Relaxed structures: amorphous Hf56Sc44 oxynitride with 35% N

A learned potential made each cell by melting and quenching, and DFT then relaxed it at 0 K.

A cell of the glass, with its volume free (Hf22N21O38Sc17), relaxed in r2SCAN+rVV10:
98
Lattice="10.7281 0 0 0 10.7281 0 0 0 10.7281" pbc="T T T"
Sc 9.187 4.98 0.143
O 4.397 5.617 0.149
Hf 6.085 6.987 0.338
Sc 4.141 1.729 0.471
N 8.275 1.059 0.584
Sc 1.643 10.62 0.672
O 5.995 2.659 0.911
O 0.235 3.989 0.934
Hf 10.475 7.946 0.956
Hf 7.347 9.812 1.066
Sc 2.433 5.115 1.152
O 3.322 3.319 1.542
O 3.492 0.199 1.661
Hf 10.095 2.181 1.69
Sc 5.136 4.281 1.72
O 9.221 6.329 1.702
O 1.047 6.385 1.9
N 5.966 8.365 2.005
O 1.267 8.94 2.018
N 9.023 9.039 2.13
O 0.796 0.818 2.185
Sc 7.248 2.017 2.293
O 6.511 5.795 2.345
N 8.59 3.658 2.447
O 6.421 0.195 2.627
O 3.678 5.879 2.715
Hf 10.472 5.053 2.989
Sc 8.125 7.428 3.05
Hf 4.589 10.213 3.144
O 8.908 0.951 3.229
Sc 2.037 7.507 3.446
N 0.293 3.148 3.485
O 5.836 3.268 3.464
Hf 5.139 7.089 3.471
Sc 10.721 9.908 3.582
Sc 1.919 1.809 3.654
Hf 7.515 4.597 3.926
N 3.882 8.536 4.187
N 9.006 5.965 4.314
Sc 7.625 10.23 4.282
O 3.44 0.535 4.448
O 1.024 5.777 4.523
Sc 9.633 2.103 4.695
O 6.711 7.782 4.658
N 0.909 8.473 4.716
N 0.57 0.776 4.856
O 2.758 3.394 4.852
O 5.651 5.513 4.976
O 9.058 8.894 4.999
Sc 4.668 3.692 5.058
N 5.859 10.612 5.258
O 7.96 3.326 5.468
Hf 10.326 7.219 5.523
O 8.367 0.647 5.816
Hf 4.039 9.852 5.974
Hf 1.415 4.313 6.058
O 10.496 2.916 6.392
Hf 6.231 6.926 6.472
O 5.119 2.619 6.602
Hf 6.65 1.234 6.732
Hf 0.944 1.137 6.76
O 10.47 5.458 6.77
Sc 8.924 9.694 6.954
O 4.847 8.317 7.065
Hf 8.957 3.978 7.23
O 2.415 10.458 7.225
O 2.351 5.56 7.277
O 7.687 5.644 7.346
O 7.36 8.328 7.505
N 10.257 7.965 7.569
O 5.001 0.198 7.732
N 1.987 2.81 7.663
O 5.068 5.66 7.694
N 10.387 0.114 7.854
Hf 3.726 1.79 8.225
N 7.601 2.842 8.266
O 7.546 0.095 8.358
Hf 0.982 9.206 8.411
Hf 0.581 6.165 8.551
Hf 6.237 4.343 8.717
Hf 5.96 9.339 8.808
Sc 8.388 7.149 8.908
O 10.245 4.114 8.963
Hf 3.544 6.285 8.968
N 2.042 7.594 9.046
N 4.972 2.839 9.384
Hf 1.231 3.044 9.621
Sc 9.564 0.318 9.727
O 4.873 7.812 9.651
O 2.071 4.95 9.838
N 2.6 1.34 9.935
Sc 6.81 1.636 9.907
N 10.024 6.635 10.044
N 7.259 5.523 10.092
N 7.404 8.462 10.215
N 0.155 9.552 10.287
O 5.739 10.695 10.425
O 0.034 1.672 10.509

A cell of the glass, with its volume free (Hf23N22O40Sc18), relaxed in r2SCAN+rVV10:
103
Lattice="10.8394 0 0 0 10.8394 0 0 0 10.8394" pbc="T T T"
Sc 6.005 1.043 0.044
Hf 8.969 0.399 0.136
Hf 3.284 3.144 0.145
Hf 1.122 5.992 0.075
N 7.655 7.291 0.292
Sc 1.424 0.23 0.383
O 10.397 4.529 0.444
Sc 6.261 3.772 0.522
N 4.93 7.767 0.649
O 8.001 4.696 0.68
O 10.702 1.951 1.112
Sc 6.761 9.02 1.09
O 7.741 1.973 1.207
N 2.367 4.553 1.229
Sc 10.177 8.455 1.175
O 3.054 9.937 1.201
Hf 4.046 6.017 1.313
O 4.875 2.427 1.352
O 2.52 1.66 1.597
O 1.039 7.312 1.638
O 5.833 0.02 1.891
Hf 9.193 3.503 1.968
O 0.668 9.944 2.023
N 5.608 5.083 2.126
Hf 7.38 6.233 2.101
N 8.73 10.062 2.1
Sc 3.995 0.431 2.525
Hf 1.498 3.132 2.668
O 9.328 7.263 2.667
Sc 2.125 8.646 2.73
N 6.74 7.994 3.044
Sc 7.332 1.01 3.14
N 3.403 6.853 3.136
Sc 10.563 0.291 3.289
N 10.743 4.157 3.251
Sc 4.835 3.452 3.442
N 8.229 4.808 3.406
O 9.174 1.903 3.476
Hf 8.386 8.935 3.827
O 3.982 9.612 3.764
Hf 4.917 7.899 3.922
O 2.796 3.859 4.121
Hf 10.011 5.913 4.086
N 0.996 1.726 4.162
N 6.435 2.554 4.338
O 4.011 1.469 4.39
O 1.586 9.233 4.556
O 7.294 10.508 4.699
O 5.058 4.958 4.843
O 1.008 6.465 4.817
O 9.904 10.095 4.836
Hf 2.945 5.805 4.912
Hf 10.235 2.864 5.051
Hf 7.037 4.538 5.128
O 9.38 7.638 5.181
Hf 2.435 2.166 5.594
O 9.592 4.741 5.803
O 7.227 6.413 5.819
N 4.142 7.553 5.824
Sc 3.124 9.621 5.808
Sc 0.291 8.484 5.871
Hf 5.662 1.493 6.06
O 9.252 1.842 6.449
O 0.944 3.289 6.366
Sc 8.682 10.687 6.439
O 2.108 0.488 6.659
O 6.73 3.562 6.932
O 2.39 5.49 6.883
O 4.672 10.599 6.857
Sc 5.914 7.29 6.951
Sc 8.746 7.377 7.128
O 7.285 8.901 7.141
N 4.069 2.438 7.249
O 1.976 8.58 7.218
N 7.064 0.836 7.399
Hf 0.315 5.023 7.416
O 9.965 9.404 7.44
N 10.675 6.938 7.644
Hf 3.141 7.038 7.899
O 4.938 5.825 7.969
Hf 8.171 2.479 8.217
Hf 5.199 3.83 8.305
Hf 3.039 0.84 8.417
Hf 6.168 10.087 8.362
O 9.585 4.125 8.586
O 7.541 6.441 8.554
N 4.904 8.321 8.686
Sc 0.409 8.677 8.875
O 1.188 4.679 9.248
N 9.525 1.6 9.446
N 6.477 2.728 9.534
O 2.069 10.102 9.465
O 4.586 0.162 9.658
N 1.985 2.009 9.764
Sc 5.922 6.782 9.825
N 2.45 7.269 9.87
Hf 0.062 2.997 9.964
Sc 8.851 5.939 10.043
N 7.24 10.375 10.238
N 4.628 4.652 10.324
O 10.405 7.225 10.334
Hf 3.669 8.907 10.314
O 10.464 9.918 10.515

A cell of the glass, with its volume free (Hf23N21O40Sc17), relaxed in r2SCAN+rVV10:
101
Lattice="10.9233 0 0 0 10.9233 0 0 0 10.9233" pbc="T T T"
O 1.007 5.006 0.021
O 7.352 0.418 0.174
Hf 7.568 4.967 0.264
Hf 4.627 6.08 0.397
O 10.324 10.337 0.646
N 2.271 10.494 0.563
O 4.547 2.422 0.784
O 7.399 8.436 0.794
Sc 2.632 3.57 0.854
Hf 6.554 2.073 1.004
N 10.567 2.682 1.218
O 0.489 7.712 1.239
O 3.514 7.589 1.363
O 4.797 9.901 1.374
Hf 0.883 1.021 1.528
N 8.994 5.902 1.5
N 6.072 5.659 1.797
Hf 6.86 10.127 1.845
N 7.674 3.384 2.049
Sc 3.98 0.77 2.126
O 2.793 4.94 2.385
Sc 10.048 9.36 2.428
N 2.391 2.12 2.537
Hf 7.462 7.109 2.505
Hf 9.707 3.854 2.562
N 6.012 0.96 2.656
Hf 1.494 6.537 2.681
O 8.552 10.724 2.687
Sc 4.285 8.616 2.956
O 0.614 10.569 3.003
O 6.188 8.609 3.212
Hf 6.378 4.448 3.52
O 8.833 8.2 3.49
N 0.179 5.213 3.571
Sc 7.819 1.38 3.817
O 0.416 7.988 3.824
O 3.396 10.295 3.821
O 9.583 2.449 4.023
O 2.9 7.462 4.027
Hf 2.744 3.596 4.053
N 7.629 5.852 4.222
Sc 9.783 6.664 4.367
Hf 1.603 9.463 4.406
N 4.593 4.59 4.576
O 6.8 2.84 4.792
O 8.517 0.331 5.388
O 3.738 2.264 5.534
O 1.013 2.701 5.476
Sc 3.665 6.182 5.534
O 0.752 10.894 5.502
O 2.152 4.827 5.625
Hf 10.219 1.491 5.755
Sc 3.583 0.219 5.896
Sc 0.028 4.53 6.108
N 9.661 6.045 6.306
Sc 7.413 6.326 6.29
O 2.523 9.257 6.287
Hf 5.635 3.155 6.361
O 5.33 7.098 6.704
O 9.558 3.11 6.852
O 10.425 8.806 6.877
Sc 8.678 9.891 6.862
N 5.02 10.255 6.856
Hf 2.357 2.96 7.035
N 6.716 4.722 7.32
O 10.011 0.361 7.433
O 3.113 6.455 7.5
Hf 0.929 10.159 7.458
N 2.203 1.032 7.566
O 7.947 7.807 7.659
Hf 4.092 8.623 7.703
O 4.12 3.784 7.756
N 6.489 2.07 7.862
Sc 9.942 7.223 7.963
O 1.122 4.212 8.12
Hf 8.108 3.371 8.309
Sc 5.143 5.727 8.278
Sc 5.98 0.092 8.488
O 7.889 10.172 8.723
N 2.526 9.446 9.029
Hf 2.132 5.785 9.162
N 0.731 7.232 9.321
N 5.403 9.102 9.368
O 0.326 10.688 9.371
O 9.288 2.13 9.501
Sc 4.903 2.913 9.526
Hf 2.479 0.619 9.599
O 4.43 0.962 9.574
Hf 7.258 8.178 9.645
N 9.179 4.908 9.727
O 3.678 7.171 9.799
Sc 9.216 0.234 9.912
N 6.311 6.299 10.01
O 9.386 8.039 9.986
O 6.761 3.326 10.215
Sc 10.767 3.313 10.181
N 3.733 4.596 10.26
O 1.639 2.203 10.533
Hf 0.751 9.06 10.502
Hf 3.823 9.049 10.703
Hf 10.283 6.316 10.838

A cell of the glass, with its volume free (Hf21N20O39Sc18), relaxed in r2SCAN+rVV10:
98
Lattice="10.7654 0 0 0 10.7654 0 0 0 10.7654" pbc="T T T"
Sc 5.08 5.739 0.017
Hf 2.496 8.415 0.004
O 4.479 1.743 0.482
O 8.579 6.678 0.461
Sc 7.375 2.861 0.577
Sc 3.124 3.288 0.618
Sc 10.418 0.004 0.762
Hf 10.336 7.6 1.025
O 6.92 8.89 1.129
Hf 10.577 3.856 1.298
O 0.194 1.912 1.437
O 3.595 5.018 1.43
N 1.011 9.303 1.403
O 0.481 5.817 1.826
N 5.7 6.566 1.886
Sc 5.008 8.719 1.878
O 6.919 1.258 2.04
O 3.087 7.863 2.031
O 5.854 3.528 2.406
Hf 4.932 1.441 2.465
O 8.851 3.637 2.54
Sc 7.412 7.484 2.47
O 9.35 10.757 2.521
O 3.24 2.594 2.626
O 3.988 10.429 2.616
O 9.457 7.485 2.903
Hf 4.911 5.162 3.044
Sc 1.931 6.415 3.145
Hf 2.092 9.867 3.057
Sc 10.283 1.565 3.312
O 0.403 3.564 3.504
Sc 7.326 2.701 3.621
N 6.365 8.847 3.691
O 1.297 0.809 3.935
Sc 7.836 10.458 3.917
Sc 2.199 2.906 4.2
Hf 9.56 4.844 4.216
O 3.069 5.092 4.161
O 5.676 1.565 4.359
N 1.63 8.383 4.393
O 0.506 5.995 4.67
Hf 10.281 7.896 4.688
N 7.593 4.3 4.832
O 5.355 6.275 4.818
N 8.778 1.566 4.863
N 9.272 9.55 5.169
Hf 5.375 8.719 5.483
O 3.791 10.138 5.497
N 8.867 6.608 5.642
O 3.407 2.495 5.778
O 10.134 4.007 5.965
Hf 4.921 0.995 6.148
Sc 3.698 5.883 6.09
Hf 6.923 5.701 6.168
Hf 10.035 0.341 6.301
Hf 2.197 8.928 6.316
N 6.507 10.255 6.291
Hf 8.359 3.01 6.468
N 3.777 7.805 6.831
Sc 8.204 8.447 6.751
O 1.185 10.685 6.767
Hf 0.129 5.666 6.865
O 6.401 7.579 6.919
O 0.443 7.779 6.883
O 6.535 2.089 7.013
O 4.933 4.611 7.067
N 2.084 5.136 7.306
Hf 3.143 3.327 7.632
N 9.281 1.75 7.732
N 7.655 4.57 7.744
N 9.191 9.941 7.797
Hf 7.489 0.431 8.01
O 1.447 2.455 8.056
N 4.045 1.201 8.216
Sc 1.937 0.534 8.554
Sc 6.011 3.516 8.59
O 8.879 7.361 8.57
O 10.486 5.037 8.706
Sc 4.921 8.106 8.679
Hf 10.507 8.718 8.788
O 1.8 9.232 8.88
Sc 10.51 2.652 9.143
N 6.452 9.74 9.056
Sc 1.845 5.473 9.446
O 3.78 4.025 9.511
O 6.78 1.671 9.644
Hf 8.388 5.308 9.575
O 6.25 6.99 9.631
Hf 5.055 0.415 9.842
O 0.403 0.789 9.774
O 3.455 6.831 9.825
O 0.765 7.16 10.148
Hf 7.649 8.446 10.116
N 6.599 4.407 10.325
N 9.194 3.608 10.567
O 1.324 3.871 10.648
N 9.569 9.135 10.573
N 4.174 9.467 10.553

A cell of the glass, with its volume free (Hf22N21O38Sc17), relaxed in r2SCAN+rVV10:
98
Lattice="10.744 0 0 0 10.744 0 0 0 10.744" pbc="T T T"
N 6.14 3.256 0.032
Hf 4.624 1.711 0.089
O 0.584 2.056 0.235
Hf 7.046 5.119 0.405
O 2.992 5.909 0.382
N 0.569 7.795 0.579
Sc 2.206 9.598 0.845
O 8.803 9.732 0.883
Hf 4.474 7.36 0.977
O 0.375 4.733 1.092
N 9.052 2.976 1.295
Sc 2.063 3.198 1.319
N 5.96 0.754 1.378
O 3.244 0.527 1.491
O 8.558 6.564 1.573
Hf 1.504 6.397 1.682
O 6.124 8.241 1.832
Sc 10.299 1.298 1.896
Hf 7.146 2.408 1.897
O 4.017 2.857 1.976
Hf 9.864 8.297 1.975
Hf 7.085 9.972 2.103
Sc 9.319 4.762 2.389
O 2.86 7.979 2.378
O 0.543 9.948 2.414
N 7.024 4.585 2.501
O 0.955 2.29 2.81
O 4.89 6.141 2.795
O 2.433 4.755 2.928
O 8.254 0.839 2.979
Hf 4.293 1.024 3.161
Hf 6.994 6.761 3.183
Hf 5.03 4.094 3.252
N 0.436 7.263 3.342
O 8.234 8.62 3.401
N 6.019 2.366 3.749
Hf 1.587 8.967 3.921
O 5.788 10.355 3.868
O 10.25 4.331 4.058
Sc 3.276 6.144 4.216
Hf 1.413 3.583 4.379
O 3.148 10.394 4.356
N 3.207 2.305 4.648
N 8.253 6.107 4.676
Hf 7.142 0.997 4.862
O 6.016 7.595 4.912
Sc 10.504 6.249 5.052
N 4.685 4.817 5.181
O 3.017 7.888 5.166
Sc 4.725 9.132 5.276
Sc 8.546 4.15 5.436
O 0.727 10.082 5.374
O 8.59 2.114 5.615
N 1.755 5.285 5.612
Sc 8.055 8.257 5.659
Hf 1.988 0.959 5.771
O 0.517 2.309 5.774
O 10.06 7.969 5.952
O 7.46 10.182 6.158
Hf 4.35 3.037 6.316
O 5.697 1.503 6.355
Hf 6.131 5.959 6.377
O 9.975 4.977 6.673
N 7.352 4.447 7.035
Sc 2.913 6.723 7.007
Sc 9.52 1.53 7.304
O 2.587 2.607 7.288
Hf 0.307 9.119 7.296
N 4.825 9.312 7.299
Sc 1.048 4.204 7.431
N 7.418 7.27 7.418
O 1.863 0.119 7.558
N 4.737 6.383 7.777
Hf 6.133 0.07 7.914
N 1.928 8.17 8.013
Hf 8.917 5.971 8.117
O 4.938 3.637 8.2
O 9.883 10.531 8.174
O 7.764 1.574 8.356
O 2.334 5.402 8.414
O 10.729 2.637 8.518
Hf 6.869 3.311 8.681
N 9.957 7.802 8.696
Hf 3.28 9.717 8.713
Sc 5.865 7.803 8.754
N 4.559 0.721 9.066
O 0 5.192 9.128
Sc 1.786 1.623 9.164
O 7.034 9.521 9.208
Sc 4.075 5.08 9.392
Sc 0.985 6.952 9.433
N 8.297 4.607 9.613
Sc 8.958 9.366 9.553
O 1.748 10.551 9.985
O 2.968 2.946 10.251
Hf 10.126 3.65 10.304
N 5.681 6.328 10.377
N 3.792 8.723 10.424

A cell of the glass, with its volume free (Hf23N22O40Sc18), relaxed in r2SCAN+rVV10:
103
Lattice="10.9593 0 0 0 10.9593 0 0 0 10.9593" pbc="T T T"
Hf 2.898 3.922 0.311
O 9.382 0.959 0.525
O 4.565 7.239 0.491
N 4.885 3.664 0.595
Hf 2.61 10.189 0.687
O 6.674 0.805 0.822
O 7.458 3.563 0.846
N 6.816 9.176 0.837
Sc 0.356 1.559 0.95
Hf 8.112 7.609 0.958
O 2.391 5.825 1.099
Sc 0.4 6.606 1.301
O 4.086 0.858 1.51
Hf 8.108 1.953 1.766
O 1.919 2.925 1.832
N 3.782 9.234 2.123
O 10.629 4.979 2.155
Hf 5.599 10.264 2.183
N 1.433 0.153 2.323
Hf 3.551 7.14 2.322
O 9.669 7.3 2.253
Hf 5.847 4.23 2.382
O 7.262 6.15 2.392
O 10.124 2.204 2.668
O 1.342 7.876 2.741
Hf 3.079 1.717 3.136
Sc 8.97 5.502 3.24
Sc 0.573 3.623 3.282
O 7.779 3.661 3.267
N 4.741 5.78 3.27
O 9.581 9.945 3.427
N 7.278 0.908 3.576
N 4.768 2.905 3.596
Hf 2.268 9.615 3.683
N 6.182 9.034 3.771
Sc 10.887 0.575 3.866
Sc 10.462 8.196 3.945
Sc 6.513 6.948 4.305
Hf 7.853 10.055 4.372
N 3.66 0.143 4.472
O 3.282 7.959 4.52
N 1.518 2.247 4.619
Hf 8.18 2.413 4.824
N 8.644 7.113 4.755
O 10.921 4.637 4.877
Sc 4.262 4.537 4.973
N 0.884 10.211 5.133
Sc 5.25 1.528 5.278
O 9.86 1.595 5.438
O 0.473 7.221 5.48
Sc 4.729 9.323 5.465
O 6.038 5.146 5.69
O 8.699 4.141 5.831
Sc 2.163 0.735 5.98
Sc 9.87 6.156 6.171
O 5.993 7.876 6.203
O 4.115 2.803 6.277
Hf 2.258 7.273 6.35
N 8.354 10.066 6.333
N 6.972 2.162 6.408
Hf 10.95 3.239 6.353
O 5.615 10.807 6.424
N 3.444 5.635 6.579
O 3.225 8.963 6.861
Sc 10.259 10.658 7.103
Hf 7.131 4.096 7.163
Hf 7.773 8.32 7.308
O 0.397 1.397 7.351
Sc 5.228 6.409 7.377
O 7.416 6.221 7.627
Hf 7.092 0.438 7.691
O 1.651 3.487 7.666
N 10.3 4.755 7.742
O 2.851 0.603 7.903
Sc 3.662 3.844 7.883
N 9.582 7.593 7.942
O 0.692 9.74 8.231
O 1.54 6.943 8.309
O 5.472 4.577 8.43
Sc 2.751 9.704 8.615
O 8.974 0.313 8.676
O 4.438 7.647 8.843
N 6.966 9.455 8.864
Hf 1.576 1.744 8.959
O 7.993 4.033 9
Hf 0.874 5.028 9.007
Hf 8.966 5.885 9.067
O 6.294 1.544 9.177
Hf 0.007 8.259 9.456
O 2.916 5.023 9.556
O 3.41 2.467 9.703
Sc 3.05 6.949 10.151
Hf 5.495 8.782 10.181
N 4.24 10.387 10.22
O 0.935 3.252 10.322
Sc 6.512 4.454 10.287
N 10.676 6.191 10.278
O 1.353 0.522 10.511
O 7.462 6.335 10.487
Hf 8.294 10.437 10.453
Hf 4.983 1.424 10.623
N 1.858 8.591 10.564
N 9.435 8.833 10.771
